Relaxed structures from a DFT study of the bcc Mo(110) / about 4 Å of melt-quenched MoO2 / bcc Mo(110) junction

They can include metastable forms and reference structures, such as a clean host or a free molecule. Learned potentials proposed many of the starting structures, and made any amorphous part.

The stack (Mo129O18), relaxed in r2SCAN under constraints:
147
Lattice="8.9118 0 0 -4.4559 9.4524 0 0 0 37" pbc="T T F"
Mo 2.228 0 6.5
Mo 6.684 0 6.5
Mo 0 1.575 6.5
Mo 4.456 1.575 6.5
Mo 2.228 3.151 6.5
Mo 6.684 3.151 6.5
Mo 0 4.726 6.5
Mo 4.456 4.726 6.5
Mo -2.228 6.302 6.5
Mo 2.228 6.302 6.5
Mo 0 7.877 6.5
Mo 4.456 7.877 6.5
Mo 0 0 8.728
Mo 4.456 0 8.728
Mo 2.228 1.575 8.728
Mo 6.684 1.575 8.728
Mo 0 3.151 8.728
Mo 4.456 3.151 8.728
Mo -2.228 4.726 8.728
Mo 2.228 4.726 8.728
Mo 0 6.302 8.728
Mo 4.456 6.302 8.728
Mo -2.228 7.877 8.728
Mo 2.228 7.877 8.728
Mo 0.008 4.715 10.94
Mo -0.001 7.873 10.934
Mo 4.456 7.872 10.946
Mo 2.213 0.003 10.959
Mo 6.699 0.012 10.957
Mo -0.003 1.569 10.954
Mo 4.455 1.569 10.96
Mo 2.235 3.148 10.96
Mo 6.673 3.153 10.965
Mo 4.449 4.724 10.957
Mo -2.217 6.3 10.955
Mo 2.223 6.307 10.952
Mo 4.469 0.04 13.145
Mo 2.245 1.544 13.205
Mo 6.714 1.58 13.221
Mo 0.001 3.139 13.186
Mo 4.487 3.168 13.229
Mo -2.202 4.718 13.187
Mo 2.245 4.711 13.201
Mo 0.033 6.307 13.192
Mo 4.496 6.302 13.185
Mo -2.224 7.867 13.151
Mo 2.261 7.871 13.156
Mo -4.415 9.436 13.249
Mo 0.067 7.834 15.219
Mo 2.302 3.22 15.31
Mo 6.739 0.04 15.417
Mo 6.777 3.142 15.429
Mo 0.056 4.624 15.42
Mo 4.574 4.779 15.421
Mo 4.56 7.914 15.398
Mo 4.445 1.5 15.46
Mo 0.175 1.59 15.544
Mo -2.173 6.31 15.458
Mo 2.455 6.27 15.47
Mo -2.037 9.384 15.462
O 3.844 3.21 16.621
O -0.427 6.336 16.595
O 1.564 7.911 16.562
O 6.055 1.585 16.738
O -0.623 3.12 16.737
O 1.652 4.672 16.686
O 3.84 9.37 16.727
O 6.105 4.771 16.788
O -2.857 7.822 16.821
O 3.47 0.592 17.22
O 1.357 1.922 17.451
Mo 0.62 7.143 18.248
Mo 2.388 5.758 18.297
Mo 3.269 2.45 18.485
Mo 1.955 0.415 18.692
Mo -0.156 2.317 18.692
O 3.812 7.084 18.697
Mo 6.108 1.418 18.871
O -1.218 6.536 18.925
Mo -3.125 7.283 18.915
O 1.581 8.832 18.879
Mo 3.7 9.144 18.904
O 5.117 3.269 19.022
Mo 6.551 4.649 18.962
O -0.464 4.201 19.075
O 2.389 4.038 19.42
O -1.19 8.838 19.895
Mo 3.79 1.037 20.926
Mo 1.567 2.444 20.897
Mo -0.657 7.108 20.92
Mo 3.719 7.209 20.931
Mo 6.011 2.631 21.047
Mo 3.81 4.096 20.976
Mo 1.493 5.692 21.005
Mo 1.566 8.877 20.958
Mo 8.23 0.995 21.057
Mo -0.641 4.096 21.098
Mo -2.963 8.78 21.057
Mo 5.938 5.68 21.188
Mo 1.542 0.99 23.231
Mo 5.968 0.961 23.225
Mo 3.745 2.566 23.199
Mo 1.54 4.128 23.225
Mo 3.734 5.68 23.21
Mo 1.51 7.262 23.182
Mo -0.706 8.848 23.22
Mo 3.728 8.827 23.239
Mo -0.689 2.537 23.269
Mo 5.995 4.118 23.309
Mo -0.708 5.711 23.266
Mo -2.939 7.286 23.274
Mo 3.755 0.96 25.471
Mo 8.201 0.965 25.47
Mo 1.53 2.536 25.461
Mo 5.968 2.54 25.468
Mo -0.687 4.112 25.478
Mo 3.74 4.114 25.468
Mo 1.521 5.694 25.461
Mo 5.969 5.692 25.475
Mo -0.692 7.273 25.464
Mo 3.736 7.269 25.458
Mo -2.941 8.843 25.467
Mo 1.518 8.842 25.461
Mo 1.521 0.971 27.695
Mo 5.977 0.971 27.695
Mo -0.707 2.547 27.695
Mo 3.749 2.547 27.695
Mo 1.521 4.122 27.695
Mo 5.977 4.122 27.695
Mo -0.707 5.698 27.695
Mo 3.749 5.698 27.695
Mo -2.935 7.273 27.695
Mo 1.521 7.273 27.695
Mo -0.707 8.848 27.695
Mo 3.749 8.848 27.695
Mo 3.749 0.971 29.923
Mo 8.205 0.971 29.923
Mo 1.521 2.547 29.923
Mo 5.977 2.547 29.923
Mo -0.707 4.122 29.923
Mo 3.749 4.122 29.923
Mo 1.521 5.698 29.923
Mo 5.977 5.698 29.923
Mo -0.707 7.273 29.923
Mo 3.749 7.273 29.923
Mo -2.935 8.848 29.923
Mo 1.521 8.848 29.923

The stack (Mo129O18), relaxed in r2SCAN under constraints:
147
Lattice="8.9118 0 0 -4.4559 9.4524 0 0 0 37" pbc="T T F"
Mo 2.228 0 6.5
Mo 6.684 0 6.5
Mo 0 1.575 6.5
Mo 4.456 1.575 6.5
Mo 2.228 3.151 6.5
Mo 6.684 3.151 6.5
Mo 0 4.726 6.5
Mo 4.456 4.726 6.5
Mo -2.228 6.302 6.5
Mo 2.228 6.302 6.5
Mo 0 7.877 6.5
Mo 4.456 7.877 6.5
Mo 0 0 8.728
Mo 4.456 0 8.728
Mo 2.228 1.575 8.728
Mo 6.684 1.575 8.728
Mo 0 3.151 8.728
Mo 4.456 3.151 8.728
Mo -2.228 4.726 8.728
Mo 2.228 4.726 8.728
Mo 0 6.302 8.728
Mo 4.456 6.302 8.728
Mo -2.228 7.877 8.728
Mo 2.228 7.877 8.728
Mo 6.688 3.149 10.95
Mo -2.221 6.295 10.946
Mo 4.458 7.878 10.944
Mo 2.237 0.002 10.966
Mo 6.678 0.002 10.962
Mo 0.005 1.581 10.967
Mo 4.458 1.583 10.979
Mo 2.226 3.147 10.954
Mo 0.005 4.731 10.953
Mo 4.448 4.726 10.952
Mo 2.217 6.302 10.95
Mo -0.007 7.886 10.962
Mo 4.451 6.291 13.126
Mo -0.006 0.018 13.161
Mo 2.244 1.586 13.215
Mo 6.678 1.568 13.235
Mo 4.444 3.123 13.184
Mo 0.002 3.162 13.184
Mo 2.22 4.724 13.189
Mo 6.667 4.734 13.154
Mo -0.018 6.298 13.183
Mo -2.221 7.9 13.171
Mo 2.212 7.894 13.178
Mo 0.017 9.434 13.24
Mo 2.154 6.357 15.344
Mo 4.493 7.839 15.285
Mo 2.215 0.004 15.37
Mo 0.025 1.628 15.433
Mo 2.217 3.198 15.45
Mo 6.674 3.184 15.361
Mo 4.435 4.72 15.376
Mo -0.043 4.792 15.402
Mo -2.256 6.284 15.401
Mo 6.733 0.011 15.478
Mo -0.136 7.788 15.493
Mo 4.462 1.547 15.565
O 3.028 7.856 16.837
O 5.559 0.49 17.135
O -2.424 9.337 17.373
O 0.105 1.687 17.547
Mo 7.044 1.816 17.535
O 2.191 3.352 17.461
Mo 4.209 6.159 17.473
Mo 4.467 9.138 17.49
Mo 4.108 3.345 17.639
O -0.159 7.639 17.573
Mo 6.561 4.788 17.662
Mo 1.087 6.072 17.764
Mo 0.267 3.815 17.931
Mo 3.855 0.125 18.083
Mo -2.255 7.462 18.21
O 5.798 3.008 18.613
O 2.708 5.876 18.791
O 5.568 5.934 19.13
O -1.179 4.437 19.317
O 2.977 1.261 19.384
O -3.521 8.697 19.369
O 5.126 0.146 19.711
O 7.515 1.672 19.706
O 0.87 3.307 19.835
O 3.786 3.558 19.803
O 0.61 6.622 19.792
O 2.901 8.249 19.887
Mo 2.143 0.12 20.846
Mo 6.697 3.306 20.797
Mo 4.364 1.729 20.916
Mo 2.295 6.556 20.929
Mo 6.677 0.319 21.022
Mo 0.009 4.99 20.952
Mo -0.167 8.107 20.951
Mo 0.043 1.875 21.137
Mo 4.469 5.022 21.051
Mo -2.293 6.455 21.085
Mo 4.448 8.129 21.149
Mo 2.307 3.479 21.194
Mo 0.041 0.236 23.228
Mo 4.469 0.263 23.18
Mo 2.296 1.824 23.196
Mo 6.7 1.837 23.223
Mo -0.003 3.397 23.22
Mo 4.545 3.408 23.205
Mo -2.195 4.964 23.189
Mo 2.254 4.992 23.235
Mo 0.033 6.551 23.204
Mo -2.192 8.118 23.237
Mo 2.223 8.124 23.231
Mo 4.486 6.549 23.268
Mo 2.276 3.406 25.44
Mo 2.275 0.249 25.459
Mo 6.724 0.255 25.451
Mo 0.054 1.83 25.46
Mo 4.496 1.822 25.456
Mo 6.736 3.396 25.457
Mo 0.043 4.988 25.47
Mo 4.506 4.971 25.462
Mo -2.179 6.546 25.459
Mo 2.27 6.561 25.48
Mo 0.044 8.13 25.461
Mo 4.501 8.124 25.464
Mo 0.047 0.251 27.686
Mo 4.503 0.251 27.686
Mo 2.275 1.827 27.686
Mo 6.73 1.827 27.686
Mo 0.047 3.402 27.686
Mo 4.503 3.402 27.686
Mo -2.181 4.978 27.686
Mo 2.275 4.978 27.686
Mo 0.047 6.553 27.686
Mo 4.503 6.553 27.686
Mo -2.181 8.128 27.686
Mo 2.275 8.128 27.686
Mo 2.275 0.251 29.914
Mo 6.73 0.251 29.914
Mo 0.047 1.827 29.914
Mo 4.503 1.827 29.914
Mo 2.275 3.402 29.914
Mo 6.73 3.402 29.914
Mo 0.047 4.978 29.914
Mo 4.503 4.978 29.914
Mo -2.181 6.553 29.914
Mo 2.275 6.553 29.914
Mo 0.047 8.128 29.914
Mo 4.503 8.128 29.914

The stack (Mo129O18), relaxed in r2SCAN under constraints:
147
Lattice="8.9118 0 0 -4.4559 9.4524 0 0 0 37" pbc="T T F"
Mo 2.228 0 6.5
Mo 6.684 0 6.5
Mo 0 1.575 6.5
Mo 4.456 1.575 6.5
Mo 2.228 3.151 6.5
Mo 6.684 3.151 6.5
Mo 0 4.726 6.5
Mo 4.456 4.726 6.5
Mo -2.228 6.302 6.5
Mo 2.228 6.302 6.5
Mo 0 7.877 6.5
Mo 4.456 7.877 6.5
Mo 0 0 8.728
Mo 4.456 0 8.728
Mo 2.228 1.575 8.728
Mo 6.684 1.575 8.728
Mo 0 3.151 8.728
Mo 4.456 3.151 8.728
Mo -2.228 4.726 8.728
Mo 2.228 4.726 8.728
Mo 0 6.302 8.728
Mo 4.456 6.302 8.728
Mo -2.228 7.877 8.728
Mo 2.228 7.877 8.728
Mo 6.681 0.013 10.949
Mo 4.467 4.726 10.948
Mo -2.218 6.3 10.947
Mo 2.223 6.298 10.947
Mo -0.002 7.886 10.945
Mo 4.448 7.882 10.945
Mo 2.229 0.002 10.951
Mo 0.005 1.58 10.968
Mo 4.452 1.578 10.975
Mo 2.222 3.147 10.964
Mo 6.687 3.149 10.97
Mo 0.001 4.723 10.97
Mo 4.47 6.303 13.121
Mo -2.238 7.876 13.145
Mo 2.206 7.892 13.132
Mo 0.012 0.025 13.183
Mo 2.204 1.576 13.228
Mo 6.698 1.595 13.229
Mo 4.441 3.141 13.194
Mo 2.258 4.713 13.161
Mo 6.679 4.715 13.202
Mo 0 6.299 13.184
Mo -0.022 9.447 13.201
Mo 0.002 3.163 13.254
Mo 2.276 6.288 15.24
Mo -2.274 6.33 15.334
Mo 4.381 7.872 15.3
Mo 6.702 0.012 15.361
Mo 2.284 3.162 15.436
Mo 0.104 4.778 15.421
Mo -0.045 7.925 15.406
Mo -2.265 9.361 15.436
Mo 4.448 1.51 15.462
Mo 6.593 3.137 15.488
Mo 4.443 4.786 15.476
Mo -0.052 1.612 15.628
O -1.409 5.081 16.799
O 1.312 5.786 16.979
Mo 2.45 1.477 17.55
O 4.246 5.156 17.546
Mo 2.013 7.718 17.489
O 0.003 8.03 17.468
O -2.526 8.899 17.497
Mo 4.423 3.175 17.597
O 2.3 3.464 17.625
Mo 5.15 6.793 17.647
O 4.438 1.11 17.706
Mo 6.369 1.172 17.735
O 0.423 1.743 17.665
Mo -1.012 3.289 17.719
Mo 4.26 9.139 17.779
Mo -1.328 6.776 18.016
Mo 1.343 4.735 18.77
O 2.499 9.099 18.907
O -0.654 5.126 19.05
O 1.774 6.598 19.177
O 7.357 2.159 19.328
O 2.738 1.508 19.744
O 4.903 3.199 19.73
O 5.005 6.349 19.783
O -1.542 7.733 19.81
O -3.984 9.366 19.769
O 0.611 3.167 19.9
Mo -0.257 1.549 20.96
Mo 4.24 4.761 21.024
Mo -2.346 9.425 21.021
Mo 4.319 1.564 21.055
Mo 6.481 3.04 21.059
Mo -0.206 4.691 21.118
Mo 2.048 6.265 21.113
Mo 4.22 7.859 21.051
Mo 1.993 9.336 21.076
Mo 2.123 3.053 21.165
Mo -2.353 6.283 21.155
Mo -0.11 7.849 21.251
Mo 6.553 1.52 23.238
Mo 2.073 1.489 23.266
Mo -0.137 3.076 23.294
Mo 4.335 3.071 23.282
Mo 2.085 4.652 23.318
Mo 6.522 4.654 23.275
Mo -0.111 6.241 23.33
Mo 4.307 6.223 23.296
Mo -2.404 7.791 23.273
Mo 2.121 7.829 23.324
Mo -0.138 9.388 23.307
Mo 4.324 9.39 23.255
Mo -0.134 1.506 25.513
Mo 4.339 1.522 25.522
Mo 2.112 3.082 25.527
Mo 6.566 3.086 25.516
Mo -0.127 4.658 25.534
Mo 4.335 4.671 25.531
Mo -2.346 6.239 25.523
Mo 2.112 6.232 25.541
Mo -0.122 7.818 25.526
Mo 4.335 7.814 25.527
Mo -2.35 9.393 25.532
Mo 2.109 9.388 25.527
Mo 2.108 1.507 27.754
Mo 6.564 1.507 27.754
Mo -0.12 3.083 27.754
Mo 4.336 3.083 27.754
Mo 2.108 4.658 27.754
Mo 6.564 4.658 27.754
Mo -0.12 6.233 27.754
Mo 4.336 6.233 27.754
Mo -2.348 7.809 27.754
Mo 2.108 7.809 27.754
Mo -0.12 9.384 27.754
Mo 4.336 9.384 27.754
Mo -0.12 1.507 29.982
Mo 4.336 1.507 29.982
Mo 2.108 3.083 29.982
Mo 6.564 3.083 29.982
Mo -0.12 4.658 29.982
Mo 4.336 4.658 29.982
Mo -2.348 6.233 29.982
Mo 2.108 6.233 29.982
Mo -0.12 7.809 29.982
Mo 4.336 7.809 29.982
Mo -2.348 9.384 29.982
Mo 2.108 9.384 29.982

The stack (Mo129O18, net moment 0.8 μB), relaxed in r2SCAN under constraints:
147
Lattice="8.9118 0 0 -4.4559 9.4524 0 0 0 37" pbc="T T F"
Mo 2.228 0 6.5
Mo 6.684 0 6.5
Mo 0 1.575 6.5
Mo 4.456 1.575 6.5
Mo 2.228 3.151 6.5
Mo 6.684 3.151 6.5
Mo 0 4.726 6.5
Mo 4.456 4.726 6.5
Mo -2.228 6.302 6.5
Mo 2.228 6.302 6.5
Mo 0 7.877 6.5
Mo 4.456 7.877 6.5
Mo 0 0 8.728
Mo 4.456 0 8.728
Mo 2.228 1.575 8.728
Mo 6.684 1.575 8.728
Mo 0 3.151 8.728
Mo 4.456 3.151 8.728
Mo -2.228 4.726 8.728
Mo 2.228 4.726 8.728
Mo 0 6.302 8.728
Mo 4.456 6.302 8.728
Mo -2.228 7.877 8.728
Mo 2.228 7.877 8.728
Mo 0.009 4.714 10.94
Mo 0 7.872 10.933
Mo 4.457 7.872 10.946
Mo 2.214 0.002 10.958
Mo 6.7 0.011 10.957
Mo -0.002 1.568 10.953
Mo 4.456 1.568 10.959
Mo 2.236 3.147 10.96
Mo 6.673 3.153 10.964
Mo 4.45 4.724 10.956
Mo -2.216 6.299 10.955
Mo 2.224 6.307 10.951
Mo 4.47 0.037 13.144
Mo 2.246 1.542 13.204
Mo 6.716 1.578 13.22
Mo 0.001 3.138 13.185
Mo 4.489 3.166 13.226
Mo -2.2 4.716 13.187
Mo 2.246 4.71 13.2
Mo 0.035 6.305 13.192
Mo 4.497 6.301 13.183
Mo -2.223 7.865 13.15
Mo 2.263 7.869 13.156
Mo -4.414 9.434 13.248
Mo 0.07 7.83 15.219
Mo 2.302 3.223 15.302
Mo 6.74 0.036 15.418
Mo 6.779 3.139 15.428
Mo 0.058 4.621 15.421
Mo 4.578 4.781 15.415
Mo 4.562 7.913 15.398
Mo 4.449 1.494 15.453
Mo 0.176 1.587 15.544
Mo -2.17 6.309 15.459
Mo 2.457 6.268 15.471
Mo -2.036 9.38 15.459
O 3.848 3.208 16.603
O -0.426 6.332 16.596
O 1.566 7.906 16.564
O 6.054 1.581 16.737
O -0.622 3.116 16.738
O 1.656 4.67 16.687
O 3.841 9.367 16.727
O 6.106 4.766 16.785
O -2.857 7.818 16.821
O 3.464 0.587 17.214
O 1.354 1.914 17.452
Mo 2.386 5.753 18.308
Mo 0.619 7.139 18.251
Mo 3.276 2.445 18.454
Mo 1.948 0.408 18.694
Mo -0.154 2.318 18.696
O 3.806 7.086 18.699
Mo 6.105 1.415 18.872
O -1.222 6.539 18.927
Mo -3.13 7.281 18.912
O 1.576 8.831 18.882
Mo 3.695 9.145 18.905
O 5.116 3.261 19.015
Mo 6.547 4.646 18.964
O -0.468 4.203 19.071
O 2.399 4.02 19.415
O -1.19 8.843 19.899
Mo 3.789 1.034 20.939
Mo 1.581 2.448 20.9
Mo -0.663 7.109 20.921
Mo 3.716 7.215 20.931
Mo 6 2.635 21.047
Mo 3.799 4.106 20.996
Mo 1.489 5.701 21.011
Mo 1.562 8.882 20.961
Mo 8.227 1 21.056
Mo -0.64 4.095 21.095
Mo -2.965 8.782 21.058
Mo 5.934 5.68 21.188
Mo 1.538 0.991 23.234
Mo 5.967 0.965 23.228
Mo 3.744 2.568 23.206
Mo 1.535 4.129 23.23
Mo 3.731 5.682 23.212
Mo 1.507 7.264 23.184
Mo 3.726 8.83 23.239
Mo -0.708 8.851 23.221
Mo -0.691 2.54 23.268
Mo 5.994 4.119 23.309
Mo -0.711 5.713 23.267
Mo -2.942 7.288 23.274
Mo 3.754 0.961 25.472
Mo 8.2 0.967 25.472
Mo 1.529 2.537 25.462
Mo 5.967 2.542 25.469
Mo -0.689 4.113 25.48
Mo 3.739 4.115 25.469
Mo 1.52 5.695 25.461
Mo 5.967 5.694 25.475
Mo -0.694 7.273 25.465
Mo 3.734 7.271 25.459
Mo -2.942 8.844 25.467
Mo 1.516 8.844 25.462
Mo 1.521 0.971 27.695
Mo 5.977 0.971 27.695
Mo -0.707 2.547 27.695
Mo 3.749 2.547 27.695
Mo 1.521 4.122 27.695
Mo 5.977 4.122 27.695
Mo -0.707 5.698 27.695
Mo 3.749 5.698 27.695
Mo -2.935 7.273 27.695
Mo 1.521 7.273 27.695
Mo -0.707 8.848 27.695
Mo 3.749 8.848 27.695
Mo 3.749 0.971 29.923
Mo 8.205 0.971 29.923
Mo 1.521 2.547 29.923
Mo 5.977 2.547 29.923
Mo -0.707 4.122 29.923
Mo 3.749 4.122 29.923
Mo 1.521 5.698 29.923
Mo 5.977 5.698 29.923
Mo -0.707 7.273 29.923
Mo 3.749 7.273 29.923
Mo -2.935 8.848 29.923
Mo 1.521 8.848 29.923

One of the parted halves (Mo69O11), relaxed in r2SCAN with the first 24 atoms held:
80
Lattice="8.9118 0 0 -4.4559 9.4524 0 0 0 37" pbc="T T F"
Mo 2.228 0 6.5
Mo 6.684 0 6.5
Mo 0 1.575 6.5
Mo 4.456 1.575 6.5
Mo 2.228 3.151 6.5
Mo 6.684 3.151 6.5
Mo 0 4.726 6.5
Mo 4.456 4.726 6.5
Mo -2.228 6.302 6.5
Mo 2.228 6.302 6.5
Mo 0 7.877 6.5
Mo 4.456 7.877 6.5
Mo 0 0 8.728
Mo 4.456 0 8.728
Mo 2.228 1.575 8.728
Mo 6.684 1.575 8.728
Mo 0 3.151 8.728
Mo 4.456 3.151 8.728
Mo -2.228 4.726 8.728
Mo 2.228 4.726 8.728
Mo 0 6.302 8.728
Mo 4.456 6.302 8.728
Mo -2.228 7.877 8.728
Mo 2.228 7.877 8.728
Mo 6.689 3.156 10.945
Mo 0.015 4.723 10.943
Mo 6.686 0.003 10.97
Mo 0.003 1.572 10.961
Mo 4.455 1.578 10.962
Mo 2.232 3.152 10.954
Mo 4.438 4.731 10.951
Mo -2.233 6.303 10.961
Mo 2.229 6.305 10.96
Mo -0.005 7.883 10.968
Mo 4.445 7.88 10.959
Mo -2.229 9.451 10.962
Mo 6.679 4.723 13.131
Mo 6.675 1.541 13.186
Mo 2.236 1.586 13.187
Mo -0.006 3.146 13.15
Mo 4.486 3.14 13.168
Mo 2.233 4.725 13.206
Mo -0.004 6.324 13.17
Mo 4.442 6.309 13.217
Mo -2.283 7.89 13.184
Mo 2.247 7.858 13.218
Mo -0.004 9.445 13.198
Mo 4.459 9.435 13.213
Mo 0.038 1.624 15.346
Mo -0.03 4.708 15.335
Mo -0.057 7.869 15.318
Mo 6.713 3.134 15.426
Mo 2.294 3.19 15.392
Mo 4.491 4.744 15.368
Mo -2.217 6.285 15.396
Mo 2.238 9.388 15.411
Mo 2.239 0.009 15.489
Mo 4.426 1.582 15.467
Mo 2.12 6.297 15.519
Mo 4.484 7.911 15.607
O 5.337 0.353 16.974
O 3.273 9.078 17.26
Mo 6.847 1.602 17.519
Mo 0.465 3.077 17.55
O 2.296 3.451 17.533
Mo 0.176 6.153 17.517
Mo 4.278 3.267 17.629
Mo -2.106 4.615 17.573
Mo 4.121 5.928 17.605
Mo 0.586 0.355 17.744
O 2.265 6.224 17.681
Mo -2.144 7.374 17.708
Mo 3.528 0.315 17.88
O -0.3 7.941 18.33
O 5.982 3.046 18.631
O -0.304 4.6 18.645
O -0.5 1.755 18.737
O 5.635 6.162 18.776
O 3.662 1.818 18.894
O -2.577 9.175 18.934

One of the parted halves (Mo60O7), relaxed in r2SCAN with the first 24 atoms held:
67
Lattice="8.9118 0 0 -4.4559 9.4524 0 0 0 37" pbc="T T F"
Mo 0.047 0.251 27.686
Mo 4.503 0.251 27.686
Mo 2.275 1.827 27.686
Mo 6.73 1.827 27.686
Mo 0.047 3.402 27.686
Mo 4.503 3.402 27.686
Mo -2.181 4.978 27.686
Mo 2.275 4.978 27.686
Mo 0.047 6.553 27.686
Mo 4.503 6.553 27.686
Mo -2.181 8.128 27.686
Mo 2.275 8.128 27.686
Mo 2.275 0.251 29.914
Mo 6.73 0.251 29.914
Mo 0.047 1.827 29.914
Mo 4.503 1.827 29.914
Mo 2.275 3.402 29.914
Mo 6.73 3.402 29.914
Mo 0.047 4.978 29.914
Mo 4.503 4.978 29.914
Mo -2.181 6.553 29.914
Mo 2.275 6.553 29.914
Mo 0.047 8.128 29.914
Mo 4.503 8.128 29.914
O 5.06 0.198 19.766
O 0.677 6.554 19.817
O 2.964 8.13 19.83
O 7.333 1.946 19.864
O 3.942 3.348 19.877
O 0.706 3.447 19.859
O -2.671 8.085 19.89
Mo 6.733 0.286 20.932
Mo 4.373 1.692 20.905
Mo -0.025 5.027 20.948
Mo -0.033 8.088 20.935
Mo 0.085 1.87 21.018
Mo 2.315 6.592 21.022
Mo 2.209 0.235 21.06
Mo 2.26 3.441 21.109
Mo 6.707 3.421 21.067
Mo 4.491 4.919 21.054
Mo -2.282 6.493 21.059
Mo 4.483 8.118 21.079
Mo 0.024 0.233 23.22
Mo 4.501 0.251 23.2
Mo 2.29 1.845 23.222
Mo 6.694 1.818 23.193
Mo 0.001 3.378 23.212
Mo 4.511 3.421 23.23
Mo 2.237 4.965 23.204
Mo 0.023 6.536 23.205
Mo 4.513 6.563 23.236
Mo -2.17 8.14 23.228
Mo 2.228 8.11 23.174
Mo -2.187 4.98 23.254
Mo 2.272 3.406 25.435
Mo 0.044 8.132 25.449
Mo 4.497 8.134 25.433
Mo 2.277 0.254 25.471
Mo 6.727 0.253 25.464
Mo 0.043 1.831 25.454
Mo 4.504 1.822 25.465
Mo 6.73 3.406 25.457
Mo 0.048 4.988 25.472
Mo 4.493 4.983 25.477
Mo -2.179 6.546 25.469
Mo 2.273 6.56 25.459

One of the parted halves (Mo60O9), relaxed in r2SCAN with the first 24 atoms held:
69
Lattice="8.9118 0 0 -4.4559 9.4524 0 0 0 37" pbc="T T F"
Mo 2.228 0 6.5
Mo 6.684 0 6.5
Mo 0 1.575 6.5
Mo 4.456 1.575 6.5
Mo 2.228 3.151 6.5
Mo 6.684 3.151 6.5
Mo 0 4.726 6.5
Mo 4.456 4.726 6.5
Mo -2.228 6.302 6.5
Mo 2.228 6.302 6.5
Mo 0 7.877 6.5
Mo 4.456 7.877 6.5
Mo 0 0 8.728
Mo 4.456 0 8.728
Mo 2.228 1.575 8.728
Mo 6.684 1.575 8.728
Mo 0 3.151 8.728
Mo 4.456 3.151 8.728
Mo -2.228 4.726 8.728
Mo 2.228 4.726 8.728
Mo 0 6.302 8.728
Mo 4.456 6.302 8.728
Mo -2.228 7.877 8.728
Mo 2.228 7.877 8.728
Mo 6.697 0.003 10.947
Mo -0.004 1.579 10.938
Mo 4.464 1.571 10.948
Mo 0.006 4.724 10.946
Mo -2.215 6.295 10.949
Mo 2.223 6.305 10.95
Mo 2.219 0.005 10.954
Mo 2.238 3.147 10.964
Mo 6.678 3.15 10.97
Mo 4.453 4.736 10.956
Mo -0.003 7.881 10.957
Mo 4.458 7.876 10.955
Mo 4.501 0.004 13.162
Mo 2.254 1.567 13.162
Mo 6.73 1.571 13.216
Mo 0.022 3.146 13.194
Mo 4.49 3.139 13.231
Mo -2.193 4.734 13.205
Mo 2.25 4.717 13.204
Mo 0.033 6.313 13.221
Mo 4.486 6.293 13.179
Mo -2.198 7.887 13.185
Mo 2.258 7.868 13.19
Mo -4.428 9.44 13.21
Mo -2.073 9.428 15.346
Mo 4.47 1.583 15.419
Mo 2.294 3.181 15.381
Mo 6.824 3.16 15.44
Mo 4.547 4.73 15.391
Mo 0.091 7.836 15.371
Mo 4.53 7.914 15.374
Mo 6.694 0.014 15.481
Mo 0.146 1.591 15.461
Mo 0.087 4.703 15.456
Mo -2.215 6.293 15.483
Mo 2.386 6.325 15.459
O 8.421 0.012 16.563
O 6.086 1.583 16.595
O -0.487 3.117 16.631
O 3.897 3.165 16.557
O 1.759 4.741 16.586
O 6.097 4.713 16.619
O -0.528 6.316 16.574
O 1.684 7.859 16.6
O -2.739 7.956 16.555

One of the parted halves (Mo69O9), relaxed in r2SCAN with the first 24 atoms held:
78
Lattice="8.9118 0 0 -4.4559 9.4524 0 0 0 37" pbc="T T F"
Mo 1.521 0.971 27.695
Mo 5.977 0.971 27.695
Mo -0.707 2.547 27.695
Mo 3.749 2.547 27.695
Mo 1.521 4.122 27.695
Mo 5.977 4.122 27.695
Mo -0.707 5.698 27.695
Mo 3.749 5.698 27.695
Mo -2.935 7.273 27.695
Mo 1.521 7.273 27.695
Mo -0.707 8.848 27.695
Mo 3.749 8.848 27.695
Mo 3.749 0.971 29.923
Mo 8.205 0.971 29.923
Mo 1.521 2.547 29.923
Mo 5.977 2.547 29.923
Mo -0.707 4.122 29.923
Mo 3.749 4.122 29.923
Mo 1.521 5.698 29.923
Mo 5.977 5.698 29.923
Mo -0.707 7.273 29.923
Mo 3.749 7.273 29.923
Mo -2.935 8.848 29.923
Mo 1.521 8.848 29.923
O -2.265 5.909 17.537
O 3.913 7.2 17.723
O 5.288 2.92 17.784
O 3.766 0.978 18.012
O 1.585 2.444 17.962
Mo -3.236 7.067 18.606
Mo 6.377 4.288 18.653
O 1.452 8.524 18.747
Mo 5.757 1.159 18.751
Mo 3.514 2.829 18.756
O -0.449 4.592 18.802
Mo 1.854 0.677 18.856
Mo -0.273 2.431 18.857
Mo 3.557 8.902 18.871
Mo 3.334 5.772 18.965
Mo 0.529 6.623 19.027
O -1.832 8.245 19.353
O 2.314 4.157 19.743
Mo -0.764 4.183 20.87
Mo 1.483 8.794 20.904
Mo 3.751 1.037 21.032
Mo 8.214 1.013 20.963
Mo 1.49 2.512 21.038
Mo 6 2.512 20.958
Mo 1.504 5.718 21.023
Mo 5.907 5.668 20.957
Mo -0.77 7.342 21.04
Mo 3.73 7.286 21.033
Mo -3.009 8.824 21.043
Mo 3.874 4.101 21.093
Mo 1.513 0.974 23.234
Mo 5.99 0.969 23.207
Mo 3.763 2.529 23.224
Mo -0.712 2.554 23.216
Mo -0.719 5.695 23.199
Mo 1.506 7.293 23.236
Mo -0.713 8.851 23.229
Mo 1.518 4.113 23.259
Mo 6.015 4.129 23.265
Mo 3.755 5.685 23.27
Mo -2.956 7.279 23.255
Mo 3.722 8.851 23.254
Mo 3.754 0.973 25.46
Mo 8.207 0.971 25.456
Mo 1.525 2.547 25.469
Mo 5.977 2.547 25.455
Mo -0.703 4.123 25.471
Mo 3.749 4.132 25.479
Mo 1.508 5.694 25.462
Mo 5.988 5.691 25.459
Mo -0.706 7.277 25.462
Mo 3.74 7.282 25.465
Mo -2.934 8.84 25.469
Mo 1.513 8.851 25.47
